Relaxed structures from a DFT study of the intrinsic stacking fault on (111) in a random zinc-blende GaAs0.5P0.5 alloy

They can include metastable forms and reference structures, such as a clean host or a free molecule. Learned potentials proposed many of the starting structures, and made any amorphous part.

The alloy (36 As, 72 Ga and 36 P atoms), relaxed in r2SCAN:
144
Lattice="11.7902 -6.8071 0 0 13.6142 0 1.965 1.1345 19.2859" pbc="T T T"
Ga 11.763 -2.327 0.344
Ga 1.899 1.173 0.318
Ga 3.869 4.565 0.349
Ga 5.909 1.141 0.395
Ga 9.831 1.196 0.362
Ga 7.904 4.582 0.432
Ga 11.742 4.592 0.354
Ga 2.02 7.908 0.413
Ga 5.909 7.865 0.413
Ga 9.805 7.94 0.396
Ga 7.928 -2.313 0.458
Ga 3.953 11.345 0.453
P 7.855 -2.311 2.835
As 11.756 -2.278 2.782
As 1.94 1.126 2.756
As 5.924 1.118 2.825
As 9.814 1.135 2.799
As 3.944 4.581 2.785
P 7.871 4.576 2.819
As 11.775 4.557 2.792
P 2.003 7.948 2.781
P 5.913 7.937 2.793
P 9.781 7.931 2.784
P 3.967 11.314 2.81
Ga 11.716 -4.579 3.591
Ga 5.905 -1.204 3.633
Ga 9.761 -1.162 3.647
Ga 11.843 2.242 3.561
Ga 3.92 2.279 3.574
Ga 1.949 5.724 3.582
Ga 5.952 5.716 3.629
Ga 9.779 5.712 3.642
Ga 3.959 9.06 3.551
Ga 7.853 9.055 3.606
Ga 2.03 12.442 3.571
Ga 7.875 2.35 3.66
As 11.735 -4.542 6.038
P 5.924 -1.151 6.02
P 9.78 -1.134 6.032
As 3.962 2.273 6.009
P 7.866 2.288 6.043
As 11.76 2.267 6.01
As 1.952 5.678 6.023
P 5.949 5.68 6.025
P 9.776 5.682 6.029
As 3.98 9.082 6.011
P 7.859 9.057 6.005
As 1.989 12.472 6.022
Ga 7.853 -2.301 6.777
Ga 5.956 1.1 6.791
Ga 9.764 1.108 6.838
Ga 1.967 1.153 6.833
Ga 3.997 4.576 6.802
Ga 11.729 4.579 6.803
Ga 5.957 7.913 6.843
Ga 1.978 7.968 6.834
Ga 11.718 -2.235 6.859
Ga 7.865 4.528 6.856
Ga 9.753 7.905 6.856
Ga 4.002 11.368 6.89
As 7.86 -2.289 9.232
P 11.761 -2.259 9.239
P 9.802 1.128 9.229
As 3.953 4.56 9.249
P 5.923 7.945 9.232
P 9.799 7.927 9.239
As 1.948 1.136 9.273
As 5.912 1.127 9.253
P 7.874 4.545 9.25
As 11.758 4.55 9.255
As 1.979 7.951 9.267
P 3.954 11.33 9.28
Ga 11.713 -4.508 10.017
Ga 9.848 -1.108 10.025
Ga 11.73 2.236 10.019
Ga 1.92 5.644 10.043
Ga 5.957 5.715 10.026
Ga 7.872 9.022 10.024
Ga 5.872 -1.162 10.097
Ga 3.933 2.282 10.101
Ga 7.902 2.294 10.067
Ga 9.771 5.709 10.079
Ga 3.998 9.084 10.072
Ga 2.002 12.438 10.074
P 7.85 2.269 12.441
P 3.946 9.099 12.447
P 1.981 12.474 12.436
As 11.797 -4.554 12.462
P 5.87 -1.12 12.462
As 9.806 -1.126 12.471
P 3.938 2.25 12.466
As 11.778 2.272 12.453
As 1.982 5.666 12.487
As 5.926 5.68 12.465
P 9.811 5.67 12.455
As 7.856 9.069 12.466
Ga 3.915 -0.001 13.205
Ga 5.892 3.355 13.212
Ga 9.772 3.429 13.219
Ga 11.792 6.733 13.211
Ga 2.005 10.242 13.201
Ga 5.856 10.248 13.229
Ga 9.827 -3.41 13.334
Ga 7.803 0.028 13.252
Ga 11.786 -0.008 13.333
Ga 2.02 3.365 13.313
Ga 7.914 6.791 13.334
Ga 3.956 6.872 13.289
P 7.876 -0.016 15.626
As 1.962 10.196 15.647
P 9.833 -3.403 15.701
As 3.923 0.021 15.651
P 11.795 -0.044 15.69
P 1.948 3.425 15.688
As 5.886 3.414 15.653
As 9.816 3.392 15.656
P 3.935 6.802 15.665
P 7.858 6.829 15.702
As 11.767 6.828 15.663
As 5.917 10.198 15.663
Ga 7.913 -2.244 16.441
Ga 5.961 1.105 16.443
Ga 9.83 1.066 16.416
Ga 1.969 7.885 16.425
Ga 11.778 -2.287 16.481
Ga 1.95 1.204 16.498
Ga 11.783 4.546 16.519
Ga 3.877 4.563 16.462
Ga 7.863 4.593 16.46
Ga 5.885 7.895 16.49
Ga 9.773 7.975 16.513
Ga 3.94 11.345 16.479
P 3.902 4.554 18.837
As 7.892 -2.296 18.893
P 11.79 -2.308 18.87
As 5.884 1.14 18.874
As 9.843 1.106 18.858
P 1.922 1.166 18.864
As 7.868 4.577 18.891
P 11.781 4.575 18.887
As 1.98 7.93 18.861
P 5.91 7.933 18.869
P 9.836 7.941 18.894
As 3.926 11.352 18.908

The alloy (36 As, 72 Ga and 36 P atoms), relaxed in r2SCAN:
144
Lattice="11.7902 -6.8071 0 0 13.6142 0 -1.965 1.1345 19.2862" pbc="T T T"
Ga 1.904 1.174 0.316
Ga -0.025 4.483 0.349
Ga 3.865 4.563 0.346
Ga 11.741 4.589 0.345
Ga 7.921 -2.314 0.448
Ga 5.899 1.142 0.391
Ga 9.831 1.197 0.368
Ga 7.899 4.583 0.436
Ga 2.017 7.906 0.411
Ga 5.906 7.867 0.41
Ga 9.799 7.939 0.399
Ga 3.951 -2.268 0.464
P 7.851 -2.313 2.822
As 1.952 1.128 2.754
As 5.916 1.118 2.822
As 9.82 1.137 2.808
As -0.024 4.535 2.788
As 3.941 4.577 2.784
P 7.869 4.578 2.823
P 2.003 7.946 2.778
P 5.911 7.937 2.79
P 9.777 7.93 2.787
P 3.967 11.315 2.825
As -0.014 11.36 2.779
Ga 5.915 -1.198 3.637
Ga 9.754 -1.171 3.634
Ga -0.068 2.224 3.569
Ga 3.923 2.284 3.599
Ga 7.865 2.344 3.649
Ga 1.962 5.731 3.601
Ga 5.941 5.716 3.623
Ga 9.79 5.704 3.639
Ga 0.065 9.055 3.568
Ga 3.954 9.052 3.552
Ga 7.847 9.061 3.606
Ga 2.018 12.445 3.568
As 1.965 -1.136 6.019
P 5.941 -1.142 6.026
P 9.77 -1.145 6.013
As -0.049 2.26 6.006
As 3.962 2.282 6.044
P 7.855 2.279 6.026
As 1.968 5.689 6.049
P 5.931 5.677 6.017
P 9.794 5.67 6.026
As -0.013 9.084 6.021
As 3.97 9.064 6.01
P 7.85 9.067 6.007
Ga 7.857 -2.3 6.827
Ga 3.994 -2.241 6.811
Ga 5.953 1.103 6.836
Ga 9.772 1.104 6.774
Ga 1.955 1.155 6.843
Ga 7.859 4.531 6.793
Ga -0.072 4.565 6.804
Ga 5.957 7.904 6.84
Ga 9.756 7.907 6.804
Ga 4.001 4.58 6.876
Ga 1.97 7.972 6.901
Ga -0.057 11.379 6.875
P 7.844 -2.278 9.219
P 5.894 1.124 9.227
As 9.829 1.125 9.226
As 7.837 4.536 9.249
P 5.895 7.928 9.229
As 3.94 -2.272 9.253
As 1.969 1.145 9.287
As 0.002 4.556 9.25
P 3.959 4.56 9.263
As 9.796 7.931 9.254
P 1.986 7.962 9.269
P -0.002 11.336 9.27
Ga 9.77 -1.166 10.049
Ga 5.94 -1.111 10.024
Ga 7.815 2.228 10.025
Ga 2.019 5.715 10.016
Ga 3.96 9.027 10.014
Ga 7.794 9.102 10.029
Ga -0.022 2.282 10.108
Ga 3.986 2.298 10.058
Ga 9.851 5.631 10.087
Ga 5.86 5.714 10.081
Ga 0.043 9.088 10.065
Ga 1.927 12.455 10.088
P 3.925 2.268 12.434
P 9.837 5.669 12.445
P 0.003 9.1 12.442
As 5.887 -1.127 12.471
As 9.836 -1.139 12.492
P -0.003 2.25 12.472
As 7.853 2.272 12.458
As 1.991 5.677 12.457
P 5.888 5.672 12.456
As 3.933 9.068 12.459
As 7.87 9.062 12.471
P 1.935 12.492 12.455
Ga 3.875 0.025 13.24
Ga 1.961 3.352 13.204
Ga 5.845 3.429 13.217
Ga 9.864 3.439 13.212
Ga 7.863 6.736 13.222
Ga 1.925 10.243 13.214
Ga -0.017 13.613 13.208
Ga 9.879 -3.438 13.323
Ga 7.857 -0.005 13.344
Ga 3.984 6.789 13.325
Ga 0.024 6.872 13.285
Ga 5.899 10.205 13.338
P 3.952 -0.017 15.618
As 1.96 3.412 15.647
P 5.907 -3.402 15.705
P 9.81 -3.381 15.695
As -0.004 0.021 15.652
P 7.868 -0.044 15.699
As 5.89 3.393 15.654
As 9.826 3.391 15.656
P 0.007 6.802 15.661
P 3.931 6.828 15.695
As 7.841 6.828 15.672
As 1.99 10.195 15.651
Ga 3.982 -2.244 16.435
Ga 2.035 1.103 16.437
Ga 5.901 1.068 16.418
Ga 9.833 1.078 16.427
Ga 9.814 -5.602 16.505
Ga 7.851 -2.287 16.489
Ga 7.853 4.545 16.524
Ga -0.049 4.564 16.459
Ga 3.935 4.594 16.456
Ga 1.958 7.894 16.486
Ga 5.842 7.974 16.512
Ga 0.017 11.344 16.479
P -0.031 4.554 18.834
P 9.781 -5.639 18.87
P 7.86 -2.307 18.877
As 1.951 1.136 18.867
As 5.909 1.109 18.861
As 9.836 1.123 18.862
As 3.935 4.578 18.888
P 7.845 4.575 18.89
P 1.977 7.931 18.867
P 5.901 7.941 18.893
As 3.954 11.319 18.888
As -0.003 11.351 18.909

The alloy (36 As, 72 Ga and 36 P atoms), relaxed in r2SCAN:
144
Lattice="11.7902 -6.8071 0 0 13.6142 0 0 -2.269 19.2861" pbc="T T T"
Ga 1.903 1.175 0.317
Ga 3.866 4.56 0.348
Ga 9.801 -5.677 0.394
Ga 11.766 -2.326 0.351
Ga 5.902 1.139 0.394
Ga 9.831 1.195 0.368
Ga 7.902 4.58 0.432
Ga 11.739 4.588 0.352
Ga 2.018 7.904 0.404
Ga 5.907 7.863 0.417
Ga 3.955 -2.27 0.458
Ga 7.923 -2.315 0.45
P 9.778 -5.684 2.781
P 3.972 -2.298 2.817
P 7.852 -2.31 2.825
As 11.764 -2.273 2.792
As 1.95 1.134 2.754
As 5.918 1.119 2.825
As 9.817 1.138 2.808
As 3.94 4.576 2.786
P 7.87 4.576 2.818
As 11.771 4.554 2.789
P 2.002 7.946 2.768
P 5.912 7.937 2.798
Ga 3.948 9.056 3.546
Ga 7.855 -4.551 3.605
Ga 11.717 -4.584 3.577
Ga 2.026 -1.168 3.553
Ga 5.914 -1.198 3.641
Ga 9.753 -1.168 3.641
Ga 3.926 2.283 3.601
Ga 1.961 5.733 3.595
Ga 5.945 5.709 3.624
Ga 9.778 5.712 3.644
Ga 0.065 9.046 3.565
Ga 7.866 2.349 3.655
As 11.736 -4.55 6.017
P 7.863 -4.543 6.004
As 1.979 -1.136 5.996
P 5.939 -1.141 6.033
P 9.768 -1.141 6.023
As 3.971 2.28 6.046
P 7.856 2.286 6.035
As 11.781 2.26 6.016
As 1.966 5.695 6.041
P 5.938 5.668 6.017
P 9.777 5.682 6.033
As 3.956 9.07 6.003
Ga 7.852 -2.299 6.833
Ga 3.995 -2.243 6.824
Ga 11.723 -2.238 6.801
Ga 1.961 1.148 6.827
Ga 9.767 1.11 6.787
Ga 7.859 4.524 6.841
Ga 11.735 4.572 6.799
Ga 5.954 7.911 6.783
Ga 9.753 -5.702 6.852
Ga 5.964 1.102 6.851
Ga 3.993 4.584 6.863
Ga 1.974 7.967 6.921
P 9.792 -5.678 9.235
P 7.846 -2.281 9.227
P 5.923 1.134 9.246
As 9.797 1.129 9.244
As 0.001 4.542 9.245
P 7.848 4.526 9.23
P 3.961 4.557 9.245
As 5.905 7.927 9.235
As 3.947 -2.262 9.274
As 1.975 1.151 9.265
As 11.764 4.542 9.25
P 1.979 7.932 9.299
Ga 11.733 -4.568 10.041
Ga 7.89 -4.515 10.029
Ga 9.768 -1.175 10.03
Ga 3.995 2.31 10.005
Ga 5.92 5.624 10.024
Ga 9.753 5.698 10.029
Ga 1.954 -1.125 10.109
Ga 5.948 -1.111 10.073
Ga 7.817 2.304 10.069
Ga 2.02 5.68 10.07
Ga 0.026 9.039 10.072
Ga 3.908 9.053 10.092
P 5.89 -1.136 12.445
P 7.849 2.267 12.448
P 1.974 5.693 12.445
P 0.01 9.073 12.435
As 7.845 -4.53 12.474
P 1.968 -1.157 12.471
As 9.813 -1.133 12.462
As 0.011 2.263 12.487
As 3.961 2.275 12.45
As 5.896 5.664 12.466
As 9.833 5.655 12.471
P 3.906 9.09 12.459
Ga 3.926 -0.048 13.205
Ga 7.809 0.029 13.221
Ga 9.825 3.329 13.218
Ga 0.039 6.842 13.203
Ga 3.891 6.842 13.22
Ga 1.948 10.206 13.204
Ga 5.839 -3.377 13.253
Ga 9.821 -3.411 13.342
Ga 0.054 -0.036 13.318
Ga 5.95 3.385 13.326
Ga 1.991 3.465 13.283
Ga 7.864 6.802 13.339
P 5.915 -3.417 15.627
As 3.922 0.013 15.648
As 0 6.797 15.649
As 1.959 10.233 15.65
P 11.774 -6.782 15.692
P 9.831 -3.445 15.696
As 7.853 -0.006 15.657
P 1.972 3.4 15.66
P 5.895 3.427 15.696
As 9.803 3.427 15.669
As 3.953 6.795 15.657
P 7.871 6.812 15.705
Ga 3.997 -2.297 16.438
Ga 7.866 -2.332 16.419
Ga 0.006 4.483 16.423
Ga 5.947 7.968 16.438
Ga 9.816 -5.688 16.488
Ga 9.819 1.144 16.522
Ga 1.914 1.162 16.46
Ga 5.898 1.192 16.459
Ga 3.922 4.492 16.486
Ga 7.806 4.573 16.512
Ga 11.778 4.609 16.502
Ga 1.978 7.943 16.48
P 1.935 1.15 18.835
P 9.827 -5.713 18.876
As 3.917 -2.268 18.869
As 7.876 -2.297 18.861
As 5.901 1.171 18.89
P 9.813 1.168 18.888
As 0.011 4.524 18.859
P 3.944 4.524 18.867
P 7.867 4.535 18.893
P 11.748 4.568 18.868
As 1.962 7.946 18.91
As 5.924 7.91 18.89

The alloy (36 As, 72 Ga and 36 P atoms), relaxed in r2SCAN:
144
Lattice="11.7902 -6.8071 0 0 13.6142 0 -1.965 1.1345 19.2859" pbc="T T T"
Ga 1.904 1.171 0.33
Ga 3.872 4.562 0.35
Ga 5.905 1.141 0.388
Ga 9.83 1.195 0.382
Ga -0.025 4.482 0.352
Ga 7.898 4.581 0.438
Ga 11.741 4.591 0.352
Ga 2.021 7.905 0.405
Ga 5.907 7.865 0.424
Ga 9.804 7.94 0.392
Ga 3.953 -2.272 0.46
Ga 7.928 -2.316 0.453
P 7.855 -2.311 2.827
As 1.946 1.124 2.772
As 5.919 1.123 2.817
As 9.812 1.139 2.823
As -0.032 4.534 2.792
As 3.946 4.578 2.787
P 7.864 4.579 2.826
P 2 7.944 2.77
P 5.911 7.939 2.807
P 9.78 7.935 2.777
P 3.967 11.313 2.82
As -0.022 11.366 2.787
Ga 5.914 -1.195 3.618
Ga 9.754 -1.168 3.648
Ga -0.074 2.228 3.578
Ga 3.926 2.282 3.586
Ga 1.959 5.725 3.583
Ga 5.944 5.716 3.635
Ga 9.777 5.718 3.631
Ga 0.064 9.055 3.556
Ga 3.945 9.053 3.55
Ga 7.858 9.062 3.602
Ga 2.022 12.432 3.571
Ga 7.86 2.352 3.66
P 5.94 -1.14 5.988
P 9.778 -1.143 6.02
As -0.056 2.261 6.009
As 3.971 2.272 6.015
P 7.85 2.287 6.03
As 1.968 5.683 6.014
P 5.938 5.677 6.022
P 9.776 5.691 6.003
As -0.01 9.082 5.992
As 3.958 9.066 5.998
P 7.87 9.063 5.99
As 1.97 12.462 6.011
Ga 5.963 -3.382 6.752
Ga 9.756 -3.379 6.836
Ga 3.996 -0.039 6.795
Ga 7.857 0.018 6.799
Ga 1.956 3.38 6.808
Ga 9.777 3.444 6.763
Ga -0.069 6.784 6.795
Ga 4.001 6.775 6.848
Ga 7.856 6.826 6.831
Ga -0.063 13.576 6.807
Ga 5.948 3.447 6.852
Ga 1.972 10.188 6.891
As 5.92 -3.416 9.198
P 9.798 -3.398 9.226
As 3.956 -0.009 9.243
P 7.861 -0.001 9.193
P 5.904 3.431 9.245
As 9.81 3.414 9.218
As -0.014 6.81 9.237
P 3.97 6.8 9.227
P 7.84 6.808 9.227
As 1.967 3.409 9.252
P 1.974 10.191 9.272
As -0.023 13.608 9.258
Ga 9.77 -1.156 10.023
Ga 5.962 -1.128 10.031
Ga 7.818 2.232 9.993
Ga 2.023 5.716 10.018
Ga 3.921 9.042 10.004
Ga 7.899 9.043 10.016
Ga -0.059 2.311 10.073
Ga 3.979 2.293 10.07
Ga 5.904 5.684 10.053
Ga 9.749 5.695 10.07
Ga 0.024 9.103 10.078
Ga 1.974 12.43 10.084
As 7.851 2.266 12.443
P 5.895 5.664 12.447
P 9.815 5.678 12.443
P 1.94 -1.119 12.461
As 5.887 -1.132 12.482
As 9.839 -1.139 12.482
P -0.009 2.259 12.455
P 3.918 2.265 12.453
As 1.989 5.685 12.467
As 7.888 9.045 12.472
P -0.001 9.108 12.461
As 3.926 9.073 12.458
Ga 1.953 3.356 13.208
Ga 5.846 3.425 13.218
Ga 9.852 3.444 13.211
Ga 7.856 6.731 13.25
Ga 1.923 10.248 13.23
Ga -0.026 13.618 13.19
Ga 9.88 -3.437 13.329
Ga 3.876 0.023 13.259
Ga 7.861 -0.007 13.341
Ga 3.989 6.789 13.317
Ga 0.019 6.877 13.296
Ga 5.908 10.197 13.328
As -0.007 0.023 15.64
P 3.95 -0.018 15.633
P 5.909 -3.406 15.699
P 9.811 -3.377 15.699
P 7.868 -0.04 15.696
As 1.953 3.413 15.651
As 5.89 3.393 15.655
As 9.819 3.395 15.656
P 0.003 6.803 15.671
P 3.933 6.83 15.689
As 7.835 6.828 15.692
As 1.988 10.198 15.663
Ga 3.986 -2.247 16.44
Ga 2.03 1.103 16.441
Ga 5.903 1.069 16.421
Ga 9.83 1.082 16.432
Ga 9.816 -5.6 16.504
Ga 7.85 -2.285 16.484
Ga 7.85 4.543 16.536
Ga -0.05 4.565 16.472
Ga 3.933 4.595 16.45
Ga 1.959 7.894 16.487
Ga 5.837 7.976 16.521
Ga 0.011 11.349 16.477
P -0.027 4.552 18.846
P 9.787 -5.641 18.869
P 7.863 -2.307 18.872
As 1.952 1.135 18.872
As 5.915 1.106 18.863
As 9.836 1.123 18.867
As 3.938 4.576 18.882
P 7.847 4.571 18.9
P 1.983 7.929 18.868
P 5.901 7.94 18.901
As 3.962 11.314 18.894
As -0.003 11.352 18.908

The alloy (36 As, 72 Ga and 36 P atoms), relaxed in r2SCAN:
144
Lattice="11.7902 -6.8071 0 0 13.6142 0 0 -2.269 19.2863" pbc="T T T"
Ga 1.902 1.173 0.327
Ga 3.869 4.564 0.348
Ga 11.74 4.593 0.35
Ga 9.802 -5.673 0.391
Ga 11.764 -2.321 0.353
Ga 5.904 1.143 0.389
Ga 9.831 1.197 0.378
Ga 7.896 4.582 0.439
Ga 2.019 7.908 0.406
Ga 5.906 7.865 0.423
Ga 3.953 -2.27 0.465
Ga 7.929 -2.313 0.453
P 9.779 -5.681 2.777
P 3.971 -2.305 2.825
P 7.858 -2.311 2.828
As 11.758 -2.272 2.794
As 1.947 1.12 2.768
As 5.921 1.117 2.819
As 9.817 1.136 2.819
As 3.946 4.574 2.785
P 7.862 4.576 2.826
As 11.772 4.555 2.785
P 2.002 7.945 2.771
P 5.911 7.936 2.805
Ga 7.856 -4.552 3.599
Ga 11.717 -4.58 3.572
Ga 2.024 -1.185 3.569
Ga 5.918 -1.199 3.625
Ga 3.926 2.278 3.586
Ga 1.961 5.726 3.579
Ga 5.94 5.715 3.636
Ga 9.778 5.713 3.626
Ga 3.948 9.05 3.555
Ga 0.064 9.054 3.561
Ga 9.753 -1.166 3.655
Ga 7.864 2.347 3.653
P 7.862 -4.545 5.985
As 11.735 -4.543 6.001
As 1.974 -1.155 6.007
P 5.942 -1.142 5.997
P 9.772 -1.138 6.031
As 3.972 2.27 6.015
P 7.854 2.281 6.02
As 11.779 2.274 6
As 1.969 5.691 6.007
P 5.93 5.683 6.024
P 9.778 5.687 5.995
As 3.958 9.066 6.005
Ga 11.732 -6.846 6.789
Ga 5.956 -3.38 6.771
Ga 9.751 -3.381 6.827
Ga 3.998 -0.043 6.799
Ga 7.849 0.024 6.821
Ga 11.725 -0.027 6.802
Ga 1.958 3.392 6.794
Ga 5.96 3.445 6.834
Ga 9.77 3.44 6.764
Ga 7.859 6.831 6.81
Ga 3.991 6.781 6.868
Ga 1.974 10.187 6.895
As 11.772 -6.815 9.235
As 5.911 -3.415 9.225
P 9.794 -3.406 9.213
As 3.957 -0.013 9.249
P 7.847 0.009 9.224
As 11.782 -0.003 9.246
As 1.97 3.424 9.234
P 5.923 3.429 9.22
As 9.798 3.408 9.222
P 7.846 6.815 9.197
P 3.956 6.806 9.255
P 1.977 10.191 9.276
Ga 7.899 -4.581 10.015
Ga 11.743 -4.499 10.028
Ga 9.764 -1.165 10.005
Ga 3.989 2.31 10.015
Ga 5.919 5.682 9.998
Ga 9.752 5.702 10.033
Ga 1.964 -1.183 10.084
Ga 5.953 -1.13 10.082
Ga 7.813 2.245 10.056
Ga 2.018 5.705 10.076
Ga 3.912 9.049 10.06
Ga 0.02 9.108 10.063
P 7.849 2.251 12.448
P 0.008 9.085 12.439
P 3.905 9.092 12.447
As 7.848 -4.547 12.473
P 1.969 -1.161 12.463
P 5.888 -1.147 12.461
As 9.813 -1.134 12.452
As 0.018 2.276 12.484
As 3.956 2.274 12.465
P 1.973 5.706 12.46
As 5.898 5.672 12.455
As 9.83 5.654 12.482
Ga 3.925 -0.053 13.213
Ga 7.808 0.018 13.231
Ga 9.819 3.326 13.226
Ga 0.034 6.85 13.206
Ga 3.894 6.848 13.224
Ga 1.95 10.208 13.21
Ga 5.841 -3.389 13.256
Ga 9.82 -3.413 13.336
Ga 0.056 -0.033 13.309
Ga 5.952 3.386 13.315
Ga 1.991 3.476 13.298
Ga 7.863 6.796 13.355
P 5.915 -3.425 15.631
P 11.778 -6.781 15.686
P 9.83 -3.446 15.692
As 3.92 0.008 15.655
As 7.855 -0.012 15.664
As 11.785 -0.009 15.652
P 1.971 3.4 15.672
P 5.897 3.427 15.688
As 9.801 3.423 15.676
As 3.956 6.796 15.66
P 7.871 6.807 15.717
As 1.962 10.23 15.653
Ga 3.999 -2.301 16.445
Ga 7.867 -2.338 16.422
Ga 0.003 4.485 16.426
Ga 9.818 -5.689 16.484
Ga 9.817 1.142 16.533
Ga 1.913 1.161 16.469
Ga 5.898 1.193 16.453
Ga 3.925 4.492 16.487
Ga 7.805 4.569 16.52
Ga 11.779 4.611 16.498
Ga 1.978 7.941 16.48
Ga 5.948 7.965 16.45
P 1.935 1.152 18.845
P 9.829 -5.708 18.872
As 3.916 -2.267 18.875
As 7.879 -2.295 18.863
As 5.901 1.175 18.884
P 9.81 1.171 18.898
As 0.01 4.53 18.862
P 3.945 4.53 18.868
P 7.865 4.537 18.9
P 11.748 4.573 18.865
As 5.924 7.914 18.901
As 1.962 7.951 18.909

The alloy (36 As, 72 Ga and 36 P atoms), relaxed in r2SCAN:
144
Lattice="11.7902 -6.8071 0 0 13.6142 0 1.965 1.1345 19.2859" pbc="T T T"
Ga 1.9 1.171 0.331
Ga 3.869 4.562 0.349
Ga 11.739 4.59 0.346
Ga 7.926 -2.316 0.448
Ga 11.761 -2.325 0.355
Ga 5.904 1.139 0.389
Ga 9.829 1.197 0.379
Ga 7.896 4.58 0.439
Ga 2.015 7.907 0.406
Ga 5.907 7.863 0.426
Ga 9.801 7.941 0.388
Ga 3.952 11.343 0.467
P 7.857 -2.31 2.824
As 11.759 -2.271 2.795
As 1.949 1.124 2.771
As 5.924 1.119 2.819
As 9.816 1.141 2.821
As 3.95 4.577 2.785
P 7.865 4.578 2.827
As 11.774 4.559 2.782
P 2.002 7.948 2.772
P 5.915 7.936 2.808
P 9.78 7.937 2.775
P 3.972 11.314 2.826
Ga 3.951 9.053 3.549
Ga 11.717 -4.58 3.577
Ga 5.919 -1.197 3.626
Ga 9.752 -1.164 3.647
Ga 3.93 2.28 3.584
Ga 11.854 2.25 3.563
Ga 1.963 5.726 3.577
Ga 5.945 5.715 3.64
Ga 9.78 5.716 3.623
Ga 7.857 9.064 3.603
Ga 2.025 12.433 3.571
Ga 7.863 2.35 3.658
As 11.734 -4.548 6.007
P 5.941 -1.141 6
P 9.769 -1.14 6.019
As 3.975 2.269 6.013
P 7.849 2.283 6.028
As 11.776 2.275 6.001
As 1.971 5.685 6.005
P 5.934 5.678 6.03
P 9.776 5.688 5.992
As 3.963 9.067 5.996
P 7.863 9.068 5.99
As 1.973 12.462 6.011
Ga 9.752 -3.377 6.826
Ga 3.999 -0.039 6.802
Ga 7.852 0.023 6.818
Ga 11.721 -0.033 6.785
Ga 1.961 3.383 6.792
Ga 9.765 3.446 6.768
Ga 7.862 6.829 6.817
Ga 11.724 6.762 6.8
Ga 5.957 10.235 6.777
Ga 5.952 3.442 6.854
Ga 3.995 6.783 6.854
Ga 1.98 10.185 6.884
P 9.797 -3.397 9.211
P 7.853 0.008 9.22
As 11.777 -0.014 9.224
As 1.975 3.414 9.233
P 5.911 3.425 9.246
As 9.792 3.417 9.225
P 3.962 6.811 9.236
P 7.851 6.812 9.206
As 11.762 6.793 9.25
As 5.911 10.203 9.233
As 3.958 -0.006 9.252
P 1.986 10.189 9.261
Ga 11.74 -4.495 10.023
Ga 9.766 -1.16 10.019
Ga 11.814 2.291 10.01
Ga 2.023 5.708 10.028
Ga 5.914 5.691 10.002
Ga 7.908 9.037 10.008
Ga 5.958 -1.12 10.08
Ga 7.815 2.237 10.057
Ga 3.976 2.304 10.069
Ga 9.746 5.7 10.084
Ga 3.912 9.042 10.062
Ga 1.969 12.426 10.071
P 7.83 2.249 12.445
P 1.974 12.475 12.444
As 11.801 -4.552 12.476
P 5.885 -1.115 12.458
As 9.792 -1.137 12.476
P 3.943 2.255 12.452
As 11.79 2.285 12.454
As 2.002 5.682 12.484
As 5.914 5.674 12.458
P 9.805 5.667 12.465
P 3.927 9.094 12.451
As 7.867 9.066 12.461
Ga 3.919 0.002 13.19
Ga 5.887 3.353 13.225
Ga 9.762 3.42 13.207
Ga 11.787 6.733 13.226
Ga 2.006 10.249 13.231
Ga 5.856 10.244 13.206
Ga 7.801 0.022 13.283
Ga 11.788 -0.006 13.309
Ga 2.029 3.374 13.305
Ga 7.906 6.788 13.328
Ga 3.961 6.877 13.315
Ga 9.828 -3.413 13.351
As 3.927 0.024 15.64
P 7.88 -0.016 15.649
As 9.816 3.389 15.647
As 5.918 10.197 15.648
P 9.836 -3.403 15.714
P 11.797 -0.043 15.674
P 1.954 3.43 15.683
As 5.885 3.415 15.663
P 3.939 6.804 15.684
P 7.856 6.83 15.697
As 11.768 6.829 15.675
As 1.965 10.201 15.669
Ga 7.91 -2.249 16.446
Ga 5.959 1.104 16.449
Ga 9.838 1.067 16.42
Ga 1.965 7.884 16.428
Ga 11.784 -2.284 16.478
Ga 1.955 1.208 16.497
Ga 11.777 4.544 16.526
Ga 3.878 4.563 16.474
Ga 7.866 4.594 16.456
Ga 5.889 7.899 16.496
Ga 9.769 7.972 16.517
Ga 3.949 11.35 16.479
P 3.898 4.551 18.849
As 7.885 -2.302 18.898
P 11.792 -2.306 18.867
As 5.878 1.135 18.879
As 9.844 1.106 18.862
P 1.922 1.167 18.863
As 7.866 4.575 18.887
P 11.772 4.572 18.893
As 1.971 7.928 18.864
P 5.909 7.932 18.874
P 9.829 7.938 18.898
As 3.927 11.353 18.909
